Relaxed crystal structures

Sn3SbAs2 (I4/mmm), relaxed in r2SCAN+rVV10:
{"group": "I4/mmm", "cell": {"a": 4.155, "c": 17.548}, "sites": [["Sb", "2a", 0, 0, 0], ["Sn", "2b", 0, 0, 0.5], ["Sn", "4e", 0, 0, 0.1732], ["As", "4e", 0, 0, 0.3329]]}

Sn2SbAs3 (I4/mmm), relaxed in r2SCAN+rVV10:
{"group": "I4/mmm", "cell": {"a": 4.062, "c": 17.223}, "sites": [["Sb", "2a", 0, 0, 0], ["As", "2b", 0, 0, 0.5], ["As", "4e", 0, 0, 0.1663], ["Sn", "4e", 0, 0, 0.3328]]}

Sn2SbAs3 (P-3m1), relaxed in r2SCAN+rVV10:
{"group": "P-3m1", "cell": {"a": 4.066, "c": 9.918}, "sites": [["Sb", "1a", 0, 0, 0], ["As", "2d", "1/3", "2/3", 0.1685], ["Sn", "2d", "1/3", "2/3", 0.6655], ["As", "1b", 0, 0, 0.5]]}

Sn2SbAs3 (Imm2), relaxed in r2SCAN+rVV10:
{"group": "Imm2", "cell": {"a": 4.029, "b": 11.984, "c": 6.104}, "sites": [["Sb", "2a", 0, 0, 0.003], ["Sn", "4d", 0, 0.3326, 0.0045], ["As", "2a", 0, 0, 0.44], ["As", "4d", 0, 0.331, 0.4488]]}

Sn2SbAs3 (Immm), relaxed in LDA:
{"group": "Immm", "cell": {"a": 4.033, "b": 5.688, "c": 12.048}, "sites": [["Sn", "4i", 0, 0, 0.3336], ["Sb", "2a", 0, 0, 0], ["As", "2d", 0.5, 0, 0.5], ["As", "4j", 0.5, 0, 0.167]]}

Ag3Au2Sb (P-62m), relaxed in r2SCAN+rVV10:
{"group": "P-62m", "cell": {"a": 5.182, "c": 4.714}, "sites": [["Sb", "1a", 0, 0, 0], ["Au", "2c", "1/3", "2/3", 0], ["Ag", "3g", 0.3437, 0, 0.5]]}

Au3Sn2Sb (P63/mmc), relaxed in r2SCAN+rVV10:
{"group": "P6_3/mmc", "cell": {"a": 4.366, "c": 16.669}, "sites": [["Au", "2a", 0, 0, 0], ["Au", "4e", 0, 0, 0.1659], ["Sb", "2c", "1/3", "2/3", 0.25], ["Sn", "4f", "1/3", "2/3", 0.5827]]}

Ag3Au2Sb (P4/mmm), relaxed in r2SCAN+rVV10:
{"group": "P4/mmm", "cell": {"a": 3.01, "c": 12.427}, "sites": [["Sb", "1a", 0, 0, 0], ["Ag", "2h", 0.5, 0.5, 0.1909], ["Au", "2g", 0, 0, 0.3461], ["Ag", "1d", 0.5, 0.5, 0.5]]}

Sn2SbTe3 (P-3m1), relaxed in r2SCAN:
{"group": "P-3m1", "cell": {"a": 4.604, "c": 10.336}, "sites": [["Sb", "1a", 0, 0, 0], ["Te", "2d", "1/3", "2/3", 0.1631], ["Sn", "2d", "1/3", "2/3", 0.6684], ["Te", "1b", 0, 0, 0.5]]}

Pt2Sn3Sb (Pn-3m), relaxed in r2SCAN:
{"group": "Pn-3m", "origin": 1, "cell": {"a": 6.52}, "sites": [["Sb", "2a", 0, 0, 0], ["Pt", "4b", 0.25, 0.25, 0.25], ["Sn", "6d", 0, 0.5, 0.5]]}

Sn3SbAs2 (P-3m1), relaxed in r2SCAN+rVV10:
{"group": "P-3m1", "cell": {"a": 4.139, "c": 10.16}, "sites": [["Sb", "1a", 0, 0, 0], ["Sn", "2d", "1/3", "2/3", 0.1812], ["As", "2d", "1/3", "2/3", 0.6607], ["Sn", "1b", 0, 0, 0.5]]}

Cu3Sn2Sb (P63/mmc), relaxed in r2SCAN:
{"group": "P6_3/mmc", "cell": {"a": 4.161, "c": 15.086}, "sites": [["Cu", "2a", 0, 0, 0], ["Cu", "4e", 0, 0, 0.1666], ["Sb", "2c", "1/3", "2/3", 0.25], ["Sn", "4f", "1/3", "2/3", 0.5809]]}

Cu3Ge2Sb (P63/mmc), relaxed in r2SCAN:
{"group": "P6_3/mmc", "cell": {"a": 3.94, "c": 14.884}, "sites": [["Cu", "2a", 0, 0, 0], ["Cu", "4e", 0, 0, 0.1617], ["Sb", "2c", "1/3", "2/3", 0.25], ["Ge", "4f", "1/3", "2/3", 0.5769]]}

Sn2SbAs3 (Imm2), relaxed in r2SCAN+rVV10:
{"group": "Imm2", "cell": {"a": 4.045, "b": 17.384, "c": 4.089}, "sites": [["Sb", "2a", 0, 0, 0.0228], ["As", "2b", 0, 0.5, 0.9628], ["As", "4d", 0, 0.1671, 0.9947], ["Sn", "4d", 0, 0.3321, 0.0043]]}

Cu3Sn2Sb (P63/mmc), relaxed in r2SCAN+rVV10:
{"group": "P6_3/mmc", "cell": {"a": 4.141, "c": 15.01}, "sites": [["Cu", "2a", 0, 0, 0], ["Cu", "4e", 0, 0, 0.1666], ["Sb", "2c", "1/3", "2/3", 0.25], ["Sn", "4f", "1/3", "2/3", 0.581]]}
